Relaxed point defects in Ni2Na3O6 (C2/m)

Each is one defect in a periodic cell, named by the atoms that it adds and removes. Nearby atoms may have rearranged, and its site needn't be the most stable one. Unless it was free, the lattice is the bulk crystal's, which may come from another functional.

One O vacancy (Na24Ni16O47, net moment 7.8 μB), relaxed in r2SCAN:
87
Lattice="9.9897 0 0.0191 -1.6589 8.5985 5.1776 -1.6589 -8.5985 5.1776" pbc="T T T"
O 3.44 -1.59 1.049
O 0.615 0.017 1
O 5.685 0.006 1.025
O 3.451 1.658 1.026
O 8.434 -1.617 1.054
O 8.475 1.672 1.088
Na 1.663 1.317 2.536
Na 6.673 -4.288 2.627
Na -0.828 -2.998 2.611
Na 4.161 -2.998 2.611
Na 1.665 -1.288 2.586
Na 6.667 -1.3 2.618
Na 4.162 0.01 2.58
Na 9.15 -0.01 2.631
Na 6.647 1.295 2.628
Na 4.188 3.008 2.617
Na 1.755 4.414 2.718
Na 9.006 3.07 2.759
O 2.527 -5.917 4.107
O -0.099 1.614 4.137
O 2.388 2.696 4.12
O 7.388 -5.912 4.173
O 0.218 -4.28 4.191
O 5.173 -4.286 4.204
O 2.398 -2.684 4.163
O 7.408 -2.692 4.182
O -0.095 -1.581 4.172
O 4.9 -1.589 4.164
O 2.673 0.011 4.168
O 7.665 0.009 4.215
O 4.898 1.597 4.17
O 7.37 2.699 4.191
O 0.185 4.31 4.177
O 5.172 4.3 4.198
O 2.428 5.929 4.176
O 7.408 5.87 4.175
O -0.167 -6.847 4.319
Ni 8.19 -7.264 5.133
Ni 1.025 -5.659 5.115
Ni 3.392 -7.172 5.195
Ni 5.831 -5.699 5.209
Ni 0.834 -2.811 5.193
Ni 5.836 -2.832 5.199
Ni -1.661 -1.426 5.196
Ni 3.334 -1.431 5.181
Ni 3.328 1.442 5.173
Ni -1.663 1.45 5.191
Ni 0.84 2.861 5.174
Ni 5.823 2.857 5.207
Ni 5.836 5.734 5.203
Ni 0.86 5.75 5.19
Ni -1.648 7.11 5.185
Ni 3.355 7.161 5.203
O 4.284 -5.885 6.235
O 1.46 -4.282 6.214
O 6.513 -4.276 6.208
O -0.723 -2.7 6.228
O 4.254 -2.694 6.209
O 1.773 -1.569 6.218
O 6.763 -1.578 6.227
O -0.993 0.017 6.196
O 3.989 0.011 6.182
O 1.771 1.603 6.196
O 6.77 1.604 6.247
O -0.72 2.707 6.213
O 4.258 2.705 6.21
O 1.519 4.298 6.173
O 6.488 4.293 6.207
O -0.716 5.89 6.209
O 4.278 5.901 6.226
Na 5.01 1.296 7.749
Na 2.567 3.002 7.743
Na 0.021 4.322 7.744
Na 4.974 -4.275 7.759
Na -2.47 -2.968 7.764
Na 2.534 -2.969 7.778
Na 0.024 -1.279 7.779
Na 4.998 -1.323 7.757
Na -2.468 0.014 7.785
Na 2.53 0.012 7.797
Na 0.039 1.302 7.759
Na -2.483 3.02 7.782
O -1.736 -1.59 9.342
O 5.99 -0.097 9.337
O 3.265 -1.593 9.354
O 1.039 0.008 9.377
O 3.285 1.598 9.361
